Relaxed crystal structures

SrTi2H6 (Cmcm), relaxed in r2SCAN:
{"group": "Cmcm", "cell": {"a": 5.354, "b": 7.945, "c": 12.417}, "sites": [["Sr", "4c", 0, 0.1404, 0.25], ["Ti", "8f", 0, 0.185, 0.5092], ["H", "8f", 0, 0.0087, 0.086], ["H", "16h", 0.2294, 0.2563, 0.0992]]}

SrTi2H6 (R-3m), relaxed in r2SCAN:
{"group": "R-3m", "cell": {"a": 6.304, "c": 14.943}, "sites": [["Sr", "6c", 0, 0, 0.1309], ["Ti", "3b", 0, 0, 0.5], ["Ti", "9e", 0.5, 0, 0], ["H", "18h", 0.8784, 0.1216, 0.4093], ["H", "18h", 0.8727, 0.1273, 0.2668]]}

SrTi2H6 (I41md), relaxed in r2SCAN:
{"group": "I4_1md", "cell": {"a": 6.251, "c": 8.795}, "sites": [["Sr", "4a", 0, 0, 0.5], ["Ti", "8b", 0, 0.2219, 0.1], ["H", "8b", 0, 0.3042, 0.3249], ["H", "16c", 0.1831, 0.2703, 0.936]]}

SrTi2H6 (P-1), relaxed in r2SCAN:
{"group": "P-1", "cell": {"a": 4.262, "b": 4.269, "c": 42.188, "alpha": 93.07, "beta": 89.95, "gamma": 89.23}, "sites": [["Ti", "2i", 0.2496, 0.0146, 0.0276], ["Ti", "2i", 0.7495, 0.5147, 0.0276], ["Ti", "2i", 0.7486, 0.044, 0.0829], ["Ti", "2i", 0.2486, 0.5438, 0.0829], ["Ti", "2i", 0.2489, 0.0717, 0.1381], ["Ti", "2i", 0.7464, 0.5742, 0.1381], ["Ti", "2i", 0.7569, 0.1116, 0.193], ["Ti", "2i", 0.2374, 0.5896, 0.1931], ["Sr", "2i", 0.253, 0.1254, 0.2629], ["Sr", "2i", 0.7527, 0.6596, 0.3293], ["Sr", "2i", 0.2516, 0.1958, 0.3976], ["Sr", "2i", 0.7505, 0.7319, 0.4659], ["H", "2i", 0, 0.2499, -0.0002], ["H", "2i", 0.5, 0.2501, 0.0002], ["H", "2i", -0.0009, 0.2794, 0.0555], ["H", "2i", 0.4991, 0.2792, 0.055], ["H", "2i", -0.0009, 0.7792, 0.055], ["H", "2i", 0.4991, 0.7793, 0.0555], ["H", "2i", -0.0017, 0.3082, 0.1102], ["H", "2i", 0.4981, 0.3085, 0.1106], ["H", "2i", -0.0019, 0.8085, 0.1107], ["H", "2i", 0.4982, 0.8083, 0.1101], ["H", "2i", -0.0038, 0.3377, 0.1649], ["H", "2i", 0.4978, 0.3363, 0.165], ["H", "2i", -0.002, 0.8362, 0.165], ["H", "2i", 0.498, 0.8362, 0.1661], ["H", "2i", -0.0005, 0.3617, 0.2194], ["H", "2i", 0.5103, 0.3836, 0.2209], ["H", "2i", -0.0223, 0.8511, 0.2204], ["H", "2i", 0.7537, 0.1413, 0.2944], ["H", "2i", 0.2529, 0.6405, 0.2943], ["H", "2i", 0.752, 0.1773, 0.3628], ["H", "2i", 0.2521, 0.6774, 0.3628], ["H", "2i", 0.751, 0.2137, 0.4314], ["H", "2i", 0.251, 0.7137, 0.4314], ["H", "2i", 0.75, 0.25, 0.5]]}

SrTi2H6 (Pnma), relaxed in r2SCAN:
{"group": "Pnma", "cell": {"a": 6.149, "b": 6.336, "c": 8.825}, "sites": [["Sr", "4c", 1.0084, 0.25, 0.6216], ["Ti", "4a", 0, 0, 0], ["Ti", "4c", 0.228, 0.25, 0.261], ["H", "8d", -0.0158, 0.0694, 0.2212], ["H", "4c", 0.1912, 0.25, 0.0472], ["H", "8d", 0.7112, 0.0608, 0.0738], ["H", "4c", 0.916, 0.25, 0.8891]]}

SrTi2H6 (P-1), relaxed in r2SCAN:
{"group": "P-1", "cell": {"a": 4.35, "b": 4.384, "c": 10.872, "alpha": 102.23, "beta": 89.59, "gamma": 93.79}, "sites": [["Ti", "2i", 0.2413, 0.0691, 0.1039], ["Ti", "2i", 0.7617, 0.5392, 0.1044], ["Sr", "2i", 0.7483, 0.1853, 0.3762], ["H", "2i", 0.0014, 0.2522, 0.0007], ["H", "2i", 0.5003, 0.2463, -0.0094], ["H", "2i", -0.0005, 0.3522, 0.2037], ["H", "2i", 0.4911, 0.3793, 0.2165], ["H", "2i", 0.0216, 0.8508, 0.2149], ["H", "2i", 0.2491, 0.2512, 0.5007]]}

SrTi2H6 (P21/m), relaxed in r2SCAN:
{"group": "P2_1/m", "cell": {"a": 6.058, "b": 4.347, "c": 29.252, "beta": 93.83}, "sites": [["Ti", "2e", 0.1275, 0.25, 0.0277], ["Ti", "2e", 0.6274, 0.25, 0.0281], ["Ti", "2e", 0.3818, 0.75, 0.0819], ["Ti", "2e", 0.8803, 0.75, 0.082], ["Ti", "2e", 0.1409, 0.25, 0.1394], ["Ti", "2e", 0.6421, 0.25, 0.1415], ["Ti", "2e", 0.4053, 0.75, 0.1893], ["Ti", "2e", 0.8922, 0.75, 0.1895], ["Sr", "2e", 0.1738, 0.25, 0.2647], ["Sr", "2e", 0.6933, 0.75, 0.3244], ["Sr", "2e", 0.2169, 0.25, 0.3975], ["Sr", "2e", 0.7386, 0.75, 0.4647], ["H", "4f", 0.3772, -0.0072, 0.0275], ["H", "4f", 0.8771, -0.0068, 0.0276], ["H", "4f", 0.1323, 0.0092, 0.0831], ["H", "4f", 0.6322, 0.0111, 0.0837], ["H", "4f", 0.3908, -0.0046, 0.1372], ["H", "4f", 0.89, -0.0052, 0.1373], ["H", "4f", 0.1519, -0.0021, 0.1932], ["H", "4f", 0.6521, 0.0068, 0.1974], ["H", "2e", 0.4007, 0.75, 0.2555], ["H", "2e", 0.9421, 0.75, 0.2558], ["H", "2e", 0.4549, 0.25, 0.3278], ["H", "2e", 0.9338, 0.25, 0.3279], ["H", "2e", 0.4614, 0.75, 0.3946], ["H", "2e", 0.9707, 0.75, 0.3946], ["H", "2e", 0.4937, 0.25, 0.4655], ["H", "2e", 0.984, 0.25, 0.4656]]}

SrTi2H6 (Cm), relaxed in r2SCAN:
{"group": "Cm", "cell": {"a": 54.871, "b": 4.176, "c": 6.369, "beta": 93.32}, "sites": [["Ti", "2a", 0.0144, 0, 0.1322], ["Ti", "2a", 0.0145, 0, 0.6326], ["Ti", "2a", 0.5428, 0, 0.3967], ["Ti", "2a", 0.543, 0, 0.8966], ["Ti", "2a", 0.0737, 0, 0.1612], ["Ti", "2a", 0.074, 0, 0.6627], ["Ti", "2a", 0.5987, 0, 0.4295], ["Ti", "2a", 0.5999, 0, 0.9186], ["Ti", "2a", 0.4849, 0, 0.8674], ["Ti", "2a", 0.4848, 0, 0.3678], ["Ti", "2a", 0.9564, 0, 0.6032], ["Ti", "2a", 0.9565, 0, 0.1032], ["Ti", "2a", 0.4257, 0, 0.8369], ["Ti", "2a", 0.4253, 0, 0.3381], ["Ti", "2a", 0.8995, 0, 0.5682], ["Ti", "2a", 0.9006, 0, 0.0802], ["Sr", "2a", 0.1426, 0, 0.1941], ["Sr", "2a", 0.6652, 0, 0.6896], ["Sr", "2a", 0.7075, 0, 0.208], ["Sr", "2a", 0.2285, 0, 0.75], ["Sr", "2a", 0.3567, 0, 0.8008], ["Sr", "2a", 0.8342, 0, 0.2739], ["Sr", "2a", 0.7918, 0, 0.75], ["Sr", "2a", 0.2708, 0, 0.2711], ["H", "4b", 0.0141, 0.249, 0.3823], ["H", "4b", 0.0142, 0.2495, 0.8823], ["H", "4b", 0.0436, 0.2482, 0.1468], ["H", "4b", 0.0436, 0.2478, 0.6472], ["H", "4b", 0.0716, 0.2428, 0.4109], ["H", "4b", 0.0721, 0.2466, 0.9111], ["H", "4b", 0.1023, 0.2559, 0.1767], ["H", "4b", 0.1031, 0.2509, 0.6748], ["H", "4b", 0.9852, 0.2504, 0.6178], ["H", "4b", 0.9852, 0.251, 0.1177], ["H", "4b", 0.9557, 0.2519, 0.8527], ["H", "4b", 0.9557, 0.2521, 0.353], ["H", "4b", 0.9272, 0.2534, 0.5883], ["H", "4b", 0.9277, 0.2572, 0.0886], ["H", "4b", 0.897, 0.2441, 0.8237], ["H", "4b", 0.8962, 0.2491, 0.3213], ["H", "2a", 0.6323, 0, 0.43], ["H", "2a", 0.6348, 0, 0.956], ["H", "2a", 0.6675, 0, 0.2876], ["H", "2a", 0.1769, 0, 0.9301], ["H", "2a", 0.1911, 0, 0.4921], ["H", "2a", 0.7079, 0, 0.8222], ["H", "2a", 0.228, 0, 0.1401], ["H", "2a", 0.7422, 0, 0.4854], ["H", "2a", 0.867, 0, 0.0471], ["H", "2a", 0.8645, 0, 0.5706], ["H", "2a", 0.8318, 0, 0.8694], ["H", "2a", 0.3224, 0, 0.5026], ["H", "2a", 0.3082, 0, 0.0505], ["H", "2a", 0.7914, 0, 0.3638], ["H", "2a", 0.2713, 0, 0.6617], ["H", "2a", 0.7571, 0, 0.9929]]}

SrTi2H6 (P63/mmc), relaxed in r2SCAN:
{"group": "P6_3/mmc", "cell": {"a": 6.307, "c": 9.987}, "sites": [["Sr", "4f", "1/3", "2/3", 0.0545], ["Ti", "2a", 0, 0, 0], ["Ti", "6h", 0.8287, 0.6574, 0.25], ["H", "12k", 0.121, 0.242, 0.1387], ["H", "12k", 0.5413, 0.0826, 0.1455]]}

SrTi2H6 (R-3m), relaxed in r2SCAN+rVV10:
{"group": "R-3m", "cell": {"a": 6.285, "c": 14.891}, "sites": [["Sr", "6c", 0, 0, 0.1307], ["Ti", "3b", 0, 0, 0.5], ["Ti", "9e", 0.5, 0, 0], ["H", "18h", 0.8781, 0.1219, 0.4093], ["H", "18h", 0.8726, 0.1274, 0.2665]]}

SrTi2H6 (P-1), relaxed in r2SCAN+rVV10:
{"group": "P-1", "cell": {"a": 4.263, "b": 4.264, "c": 41.799, "alpha": 92.93, "beta": 90, "gamma": 90.08}, "sites": [["Ti", "2i", 0.2539, 0.0089, 0.0277], ["Ti", "2i", 0.7461, 0.5187, 0.0277], ["Ti", "2i", 0.7459, 0.0369, 0.0819], ["Ti", "2i", 0.2542, 0.5449, 0.0819], ["Ti", "2i", 0.2494, 0.0695, 0.1374], ["Ti", "2i", 0.7508, 0.5678, 0.1375], ["Ti", "2i", 0.7501, 0.0962, 0.1924], ["Ti", "2i", 0.2502, 0.5962, 0.1924], ["Sr", "2i", 0.2506, 0.1312, 0.2623], ["Sr", "2i", 0.7506, 0.6643, 0.3287], ["Sr", "2i", 0.2505, 0.1986, 0.3973], ["Sr", "2i", 0.7502, 0.7329, 0.4658], ["H", "2i", 0, 0.25, 0], ["H", "2i", 0.5, 0.2501, 0], ["H", "2i", 0, 0.2773, 0.0548], ["H", "2i", 0.5, 0.2773, 0.0548], ["H", "2i", 0.0001, 0.7774, 0.0548], ["H", "2i", 0.0001, 0.3047, 0.1095], ["H", "2i", 0.5001, 0.3047, 0.1095], ["H", "2i", 0, 0.8047, 0.1095], ["H", "2i", 0.5001, 0.8047, 0.1096], ["H", "2i", 0, 0.3321, 0.1642], ["H", "2i", 0.5003, 0.3322, 0.1642], ["H", "2i", 0, 0.8319, 0.1642], ["H", "2i", 0.5002, 0.8319, 0.1641], ["H", "2i", -0.0069, 0.3663, 0.2185], ["H", "2i", 0.507, 0.3661, 0.2184], ["H", "2i", -0.0066, 0.8525, 0.2185], ["H", "2i", 0.5072, 0.8521, 0.2185], ["H", "2i", 0.7507, 0.1469, 0.2938], ["H", "2i", 0.2507, 0.6469, 0.2938], ["H", "2i", 0.7505, 0.1812, 0.3624], ["H", "2i", 0.2506, 0.6812, 0.3624], ["H", "2i", 0.7504, 0.2156, 0.4312], ["H", "2i", 0.2503, 0.7156, 0.4312], ["H", "2i", 0.7499, 0.25, 0.5]]}

SrTi2H6 (P21/c), relaxed in r2SCAN:
{"group": "P2_1/c", "cell": {"a": 22.948, "b": 6.052, "c": 5.239, "beta": 89.22}, "sites": [["Sr", "4e", 0.0711, 0.0194, 0.2459], ["Sr", "4e", 0.1931, 0.5181, 0.2369], ["Ti", "4e", 0.3167, 0.6187, 0.7624], ["Ti", "4e", 0.3324, 0.1266, 0.7625], ["Ti", "4e", 0.4407, 0.6283, 0.0832], ["Ti", "4e", 0.4432, 0.1229, 0.0908], ["H", "4e", 0.0353, 0.0755, 0.7478], ["H", "4e", 0.1262, 0.7508, -0.0064], ["H", "4e", 0.1382, 0.2503, 0.4909], ["H", "4e", 0.2335, 0.6069, 0.7649], ["H", "4e", 0.2901, 0.1436, 0.4471], ["H", "4e", 0.291, 0.6077, 0.4163], ["H", "4e", 0.3536, 0.6322, 0.0885], ["H", "4e", 0.3575, 0.1174, 0.0987], ["H", "4e", 0.4091, 0.6255, 0.7536], ["H", "4e", 0.413, 0.1237, 0.7575], ["H", "4e", 0.4723, 0.6251, 0.4155], ["H", "4e", 0.4737, 0.1244, 0.4215]]}

SrTi2H6 (P21/c), relaxed in r2SCAN+rVV10:
{"group": "P2_1/c", "cell": {"a": 22.849, "b": 6.034, "c": 5.225, "beta": 89.27}, "sites": [["Sr", "4e", 0.071, 0.0188, 0.2461], ["Sr", "4e", 0.1928, 0.5174, 0.2377], ["Ti", "4e", 0.3162, 0.6185, 0.7615], ["Ti", "4e", 0.3318, 0.1266, 0.7616], ["Ti", "4e", 0.4405, 0.6283, 0.0828], ["Ti", "4e", 0.443, 0.1229, 0.0906], ["H", "4e", 0.0358, 0.0732, 0.748], ["H", "4e", 0.126, 0.7507, -0.006], ["H", "4e", 0.1379, 0.2502, 0.4914], ["H", "4e", 0.2326, 0.6056, 0.7629], ["H", "4e", 0.2891, 0.144, 0.4463], ["H", "4e", 0.2903, 0.6081, 0.4153], ["H", "4e", 0.3533, 0.6323, 0.0878], ["H", "4e", 0.3572, 0.1174, 0.098], ["H", "4e", 0.4087, 0.6255, 0.7532], ["H", "4e", 0.4127, 0.1237, 0.7572], ["H", "4e", 0.4723, 0.6251, 0.4152], ["H", "4e", 0.4737, 0.1243, 0.4214]]}
